Relaxed surfaces of InGa2N3 (Cmc21)

Miller indices refer to the conventional cell with roughly a = 10.0 Å, b = 5.8 Å, c = 5.4 Å. A slab's termination, or an adsorbate's site, needn't be the most stable one. Unless it was free, the lattice is the bulk crystal's, which may come from another functional.

A (110) slab (8 Ga, 4 In and 12 N atoms), relaxed in r2SCAN:
24
Lattice="5.3352 0 0 0 5.725 0 0 0 22.6047" pbc="T T F"
N 1.933 5.401 7.168
N 4.817 3.391 7.26
In 2.749 3.491 7.305
Ga 0.136 5.125 7.439
Ga 2.656 0.512 8.74
N 4.61 0.561 8.687
Ga 0 2.36 8.801
N 1.953 2.31 8.931
N 2.15 5.177 10.339
N 4.626 3.174 10.471
Ga 2.667 3.297 10.484
In 5.313 5.221 10.468
In 2.645 0.504 12.136
Ga 0 2.428 12.12
N 1.958 2.551 12.133
N 4.818 0.548 12.266
N 4.621 3.415 13.674
Ga 2.667 3.365 13.803
N 1.942 5.164 13.917
Ga 5.324 5.213 13.864
Ga 2.803 0.6 15.165
In 0.082 2.234 15.3
N 2.149 2.334 15.345
N 4.601 0.324 15.436

A (110) slab with CO added as an adsorbate (1 C, 16 Ga, 8 In, 24 N and 1 O atoms), relaxed in r2SCAN with the first 24 atoms held:
50
Lattice="5.3352 5.725 0 -5.3352 5.725 0 0 0 22.6047" pbc="T T F"
N -3.402 5.401 5.918
N 1.933 5.401 5.918
N -0.518 3.391 6.01
N -0.518 9.116 6.01
In -2.586 3.491 6.055
In 2.749 3.491 6.055
Ga 0.136 5.125 6.189
Ga 0.136 10.85 6.189
N -0.725 6.286 7.437
N 4.61 6.286 7.437
Ga -2.679 6.237 7.49
Ga 2.656 6.237 7.49
Ga 0 2.36 7.551
Ga 0 8.085 7.551
N 1.953 2.31 7.681
N 1.953 8.035 7.681
N -3.185 5.177 9.089
N 2.15 5.177 9.089
N -0.71 3.174 9.221
Ga -2.668 3.297 9.234
Ga 2.667 3.297 9.234
In -0.023 5.221 9.218
N -0.71 8.899 9.221
In -0.023 10.946 9.218
Ga -0.01 2.414 10.878
N 1.95 2.528 10.873
In -2.703 6.21 10.934
In 2.66 6.238 10.872
Ga 0.003 8.164 10.868
N 1.952 8.277 10.873
N -0.518 6.283 11.045
N 4.815 6.269 11.001
N -0.735 3.411 12.394
N -0.748 9.157 12.411
Ga 2.641 3.302 12.547
Ga 0.084 5.139 12.497
Ga -2.7 3.363 12.551
N 2.003 5.126 12.624
Ga -0.044 10.988 12.622
N -3.425 5.161 12.688
Ga 2.793 6.314 13.911
In -0.027 7.995 14.02
N 2.022 7.993 14.01
N 2.122 2.315 14.117
In -0.017 2.457 14.239
N -0.482 5.925 14.2
Ga -2.913 6.211 14.228
N 4.613 6.17 14.171
C -1.333 5.227 14.953
O -1.132 4.054 15.365

A (110) slab with CO added as an adsorbate (1 C, 16 Ga, 8 In, 24 N and 1 O atoms), relaxed in r2SCAN with the first 24 atoms held:
50
Lattice="5.3352 5.725 0 -5.3352 5.725 0 0 0 22.6047" pbc="T T F"
N -3.402 5.401 5.918
N 1.933 5.401 5.918
N -0.518 3.391 6.01
N -0.518 9.116 6.01
In -2.586 3.491 6.055
In 2.749 3.491 6.055
Ga 0.136 5.125 6.189
Ga 0.136 10.85 6.189
N -0.725 6.286 7.437
N 4.61 6.286 7.437
Ga -2.679 6.237 7.49
Ga 2.656 6.237 7.49
Ga 0 2.36 7.551
Ga 0 8.085 7.551
N 1.953 2.31 7.681
N 1.953 8.035 7.681
N -3.185 5.177 9.089
N 2.15 5.177 9.089
N -0.71 3.174 9.221
Ga -2.668 3.297 9.234
Ga 2.667 3.297 9.234
In -0.023 5.221 9.218
N -0.71 8.899 9.221
In -0.023 10.946 9.218
Ga -0.018 2.442 10.923
N 1.958 2.528 10.896
In -2.693 6.209 10.885
In 2.656 6.262 10.877
Ga -0.001 8.151 10.861
N 1.945 8.291 10.882
N -0.513 0.561 11.011
N -0.534 6.277 11.002
Ga 2.736 3.432 12.424
N -0.662 9.168 12.402
Ga -2.688 3.349 12.542
N -0.75 3.407 12.458
N 1.907 5.155 12.548
Ga -0.047 5.201 12.596
Ga -0.037 11.012 12.642
N -3.42 5.185 12.707
Ga -2.588 6.368 13.916
N 2.277 2.493 14.12
Ga 2.687 6.003 14.075
N -0.788 6.158 14.106
N 2.253 7.93 14.115
In 0.145 8.015 14.063
N 4.55 5.999 14.228
In -0.543 2.351 14.444
C 1.477 3.258 14.881
O 1.719 4.442 15.216

A (110) slab with CO added as an adsorbate (1 C, 16 Ga, 8 In, 24 N and 1 O atoms), relaxed in r2SCAN with the first 24 atoms held:
50
Lattice="5.3352 5.725 0 -5.3352 5.725 0 0 0 22.6047" pbc="T T F"
N -3.402 5.401 5.918
N 1.933 5.401 5.918
N -0.518 3.391 6.01
N -0.518 9.116 6.01
In -2.586 3.491 6.055
In 2.749 3.491 6.055
Ga 0.136 5.125 6.189
Ga 0.136 10.85 6.189
N -0.725 6.286 7.437
N 4.61 6.286 7.437
Ga -2.679 6.237 7.49
Ga 2.656 6.237 7.49
Ga 0 2.36 7.551
Ga 0 8.085 7.551
N 1.953 2.31 7.681
N 1.953 8.035 7.681
N -3.185 5.177 9.089
N 2.15 5.177 9.089
N -0.71 3.174 9.221
Ga -2.668 3.297 9.234
Ga 2.667 3.297 9.234
In -0.023 5.221 9.218
N -0.71 8.899 9.221
In -0.023 10.946 9.218
Ga -0.005 2.41 10.881
N 1.958 2.55 10.883
In -2.73 6.229 10.891
In 2.676 6.229 10.899
Ga 0.006 8.192 10.885
N 1.955 8.265 10.873
N -0.498 0.535 11.014
N -0.55 6.313 11.03
N -0.719 3.403 12.377
Ga 0.046 5.14 12.423
Ga -2.669 3.327 12.546
N -0.713 9.171 12.451
Ga 2.67 3.342 12.56
N 1.963 5.161 12.643
N -3.404 5.129 12.666
Ga -0.043 11.026 12.688
Ga -2.616 6.246 13.935
Ga 2.719 6.285 14.079
N -3.116 7.997 14.101
In 0.045 7.994 14.079
N 2.094 8.061 14.08
N 4.583 6.241 14.19
In 0.034 2.53 14.307
N -0.705 5.889 14.273
C 0.095 4.961 14.966
O 1.191 5.323 15.426

A (110) slab with CO added as an adsorbate (1 C, 16 Ga, 8 In, 24 N and 1 O atoms), relaxed in r2SCAN with the first 24 atoms held:
50
Lattice="5.3352 5.725 0 -5.3352 5.725 0 0 0 22.6047" pbc="T T F"
N -3.402 5.401 5.918
N 1.933 5.401 5.918
N -0.518 3.391 6.01
N -0.518 9.116 6.01
In -2.586 3.491 6.055
In 2.749 3.491 6.055
Ga 0.136 5.125 6.189
Ga 0.136 10.85 6.189
N -0.725 6.286 7.437
N 4.61 6.286 7.437
Ga -2.679 6.237 7.49
Ga 2.656 6.237 7.49
Ga 0 2.36 7.551
Ga 0 8.085 7.551
N 1.953 2.31 7.681
N 1.953 8.035 7.681
N -3.185 5.177 9.089
N 2.15 5.177 9.089
N -0.71 3.174 9.221
Ga -2.668 3.297 9.234
Ga 2.667 3.297 9.234
In -0.023 5.221 9.218
N -0.71 8.899 9.221
In -0.023 10.946 9.218
Ga -0.003 2.43 10.878
N 1.958 2.555 10.885
In -2.693 6.234 10.881
In 2.648 6.229 10.885
Ga 0 8.158 10.871
N 1.958 8.275 10.885
N -0.518 6.277 11.019
N 4.819 6.272 11.014
N -0.71 3.411 12.42
N -0.71 9.143 12.427
Ga -2.662 3.367 12.549
Ga 2.669 3.367 12.555
Ga -0.011 5.207 12.605
Ga -0.009 10.952 12.622
N -3.391 5.164 12.662
N 1.944 5.17 12.673
Ga -2.541 6.338 13.898
Ga 2.817 6.335 13.912
In 0.077 7.949 14.042
In 0.075 2.29 14.11
N 2.16 2.341 14.1
N 2.147 8.068 14.106
N -0.741 6.026 14.198
N 4.615 6.078 14.182
C -0.832 3.725 15.873
O -1.289 4.131 16.819

A (110) slab (16 Ga, 8 In and 24 N atoms), relaxed in r2SCAN with the first 24 atoms held:
48
Lattice="5.3352 5.725 0 -5.3352 5.725 0 0 0 22.6047" pbc="T T F"
N -3.402 5.401 5.918
N 1.933 5.401 5.918
N -0.518 3.391 6.01
N -0.518 9.116 6.01
In -2.586 3.491 6.055
In 2.749 3.491 6.055
Ga 0.136 5.125 6.189
Ga 0.136 10.85 6.189
N -0.725 6.286 7.437
N 4.61 6.286 7.437
Ga -2.679 6.237 7.49
Ga 2.656 6.237 7.49
Ga 0 2.36 7.551
Ga 0 8.085 7.551
N 1.953 2.31 7.681
N 1.953 8.035 7.681
N -3.185 5.177 9.089
N 2.15 5.177 9.089
N -0.71 3.174 9.221
Ga -2.668 3.297 9.234
Ga 2.667 3.297 9.234
In -0.023 5.221 9.218
N -0.71 8.899 9.221
In -0.023 10.946 9.218
Ga 0 2.428 10.871
N 1.958 2.551 10.884
In -2.69 6.229 10.887
In 2.644 6.229 10.887
Ga 0 8.154 10.871
N 1.958 8.276 10.883
N -0.517 6.273 11.016
N 4.817 6.273 11.016
N -0.714 3.414 12.423
N -0.714 9.139 12.424
Ga -2.668 3.364 12.554
Ga 2.667 3.364 12.555
Ga -0.011 5.213 12.615
Ga -0.011 10.938 12.615
N -3.392 5.163 12.667
N 1.943 5.163 12.668
Ga -2.533 6.323 13.917
Ga 2.804 6.323 13.917
In 0.081 2.235 14.05
N 2.149 2.332 14.096
In 0.081 7.959 14.05
N 2.149 8.057 14.096
N -0.735 6.049 14.185
N 4.601 6.049 14.186

A (110) slab (16 Ga, 8 In and 24 N atoms), relaxed in HSE06+D4 with the first 24 atoms held:
48
Lattice="5.3352 5.725 0 -5.3352 5.725 0 0 0 22.6047" pbc="T T F"
N -3.402 5.401 5.918
N 1.933 5.401 5.918
N -0.518 3.391 6.01
N -0.518 9.116 6.01
In -2.586 3.491 6.055
In 2.749 3.491 6.055
Ga 0.136 5.125 6.189
Ga 0.136 10.85 6.189
N -0.725 6.286 7.437
N 4.61 6.286 7.437
Ga -2.679 6.237 7.49
Ga 2.656 6.237 7.49
Ga 0 2.36 7.551
Ga 0 8.085 7.551
N 1.953 2.31 7.681
N 1.953 8.035 7.681
N -3.185 5.177 9.089
N 2.15 5.177 9.089
N -0.71 3.174 9.221
Ga -2.668 3.297 9.234
Ga 2.667 3.297 9.234
In -0.023 5.221 9.218
N -0.71 8.899 9.221
In -0.023 10.946 9.218
Ga 0.006 2.419 10.847
Ga 0.006 8.144 10.847
N 1.959 2.534 10.862
In -2.682 6.233 10.853
In 2.653 6.233 10.853
N 1.959 8.259 10.862
N -0.524 6.273 10.985
N 4.811 6.273 10.985
N -0.709 3.411 12.386
N -0.709 9.136 12.386
Ga -2.661 3.366 12.509
Ga 2.674 3.366 12.509
N -3.386 5.162 12.61
Ga -0.003 5.205 12.564
N 1.949 5.162 12.61
Ga -0.003 10.93 12.564
Ga -2.527 6.324 13.851
Ga 2.808 6.324 13.851
In 0.092 2.22 13.973
N 2.142 2.324 14.033
In 0.092 7.945 13.973
N 2.142 8.049 14.033
N -0.731 6.056 14.121
N 4.605 6.056 14.121

A (110) slab with CO added as an adsorbate (1 C, 16 Ga, 8 In, 24 N and 1 O atoms), relaxed in HSE06+D4 with the first 24 atoms held:
50
Lattice="5.3352 5.725 0 -5.3352 5.725 0 0 0 22.6047" pbc="T T F"
N -3.402 5.401 5.918
N 1.933 5.401 5.918
N -0.518 3.391 6.01
N -0.518 9.116 6.01
In -2.586 3.491 6.055
In 2.749 3.491 6.055
Ga 0.136 5.125 6.189
Ga 0.136 10.85 6.189
N -0.725 6.286 7.437
N 4.61 6.286 7.437
Ga -2.679 6.237 7.49
Ga 2.656 6.237 7.49
Ga 0 2.36 7.551
Ga 0 8.085 7.551
N 1.953 2.31 7.681
N 1.953 8.035 7.681
N -3.185 5.177 9.089
N 2.15 5.177 9.089
N -0.71 3.174 9.221
Ga -2.668 3.297 9.234
Ga 2.667 3.297 9.234
In -0.023 5.221 9.218
N -0.71 8.899 9.221
In -0.023 10.946 9.218
N 1.951 2.513 10.85
In 2.666 6.243 10.839
Ga 0.007 8.156 10.84
N 1.95 8.26 10.848
Ga -0.003 2.405 10.851
In -2.694 6.215 10.901
N -0.523 6.284 11.013
N 4.805 6.27 10.97
N -0.732 3.413 12.345
Ga 0.09 5.133 12.445
N -0.746 9.152 12.378
Ga 2.643 3.302 12.506
Ga -2.693 3.365 12.499
N 2.007 5.125 12.569
N -3.426 5.156 12.625
Ga -0.042 10.982 12.572
Ga 2.801 6.314 13.843
In -0.002 7.977 13.937
N 2.028 7.987 13.947
N 2.1 2.309 14.056
N -0.491 5.94 14.124
Ga -2.912 6.215 14.148
N 4.615 6.177 14.108
In -0.019 2.45 14.162
C -1.335 5.234 14.874
O -1.119 4.066 15.276

A (110) slab with CO added as an adsorbate (1 C, 16 Ga, 8 In, 24 N and 1 O atoms), relaxed in HSE06+D4 with the first 24 atoms held:
50
Lattice="5.3352 5.725 0 -5.3352 5.725 0 0 0 22.6047" pbc="T T F"
N -3.402 5.401 5.918
N 1.933 5.401 5.918
N -0.518 3.391 6.01
N -0.518 9.116 6.01
In -2.586 3.491 6.055
In 2.749 3.491 6.055
Ga 0.136 5.125 6.189
Ga 0.136 10.85 6.189
N -0.725 6.286 7.437
N 4.61 6.286 7.437
Ga -2.679 6.237 7.49
Ga 2.656 6.237 7.49
Ga 0 2.36 7.551
Ga 0 8.085 7.551
N 1.953 2.31 7.681
N 1.953 8.035 7.681
N -3.185 5.177 9.089
N 2.15 5.177 9.089
N -0.71 3.174 9.221
Ga -2.668 3.297 9.234
Ga 2.667 3.297 9.234
In -0.023 5.221 9.218
N -0.71 8.899 9.221
In -0.023 10.946 9.218
In 2.663 6.267 10.845
Ga 0.002 8.143 10.834
Ga -0.012 2.434 10.895
N 1.959 2.514 10.873
In -2.686 6.215 10.851
N 1.943 8.275 10.856
N -0.521 0.563 10.978
N -0.542 6.279 10.971
N -0.754 3.409 12.41
Ga 2.739 3.433 12.381
N -0.66 9.167 12.364
Ga -2.69 3.352 12.492
Ga -0.043 5.196 12.545
N 1.909 5.151 12.487
N -3.416 5.187 12.65
Ga -0.032 11.006 12.589
Ga -2.582 6.371 13.848
Ga 2.686 6.014 14
N -0.787 6.161 14.042
N 2.238 7.928 14.047
In 0.149 7.996 13.981
N 2.27 2.484 14.054
N 4.543 6.01 14.155
In -0.526 2.338 14.347
C 1.463 3.247 14.803
O 1.711 4.422 15.142
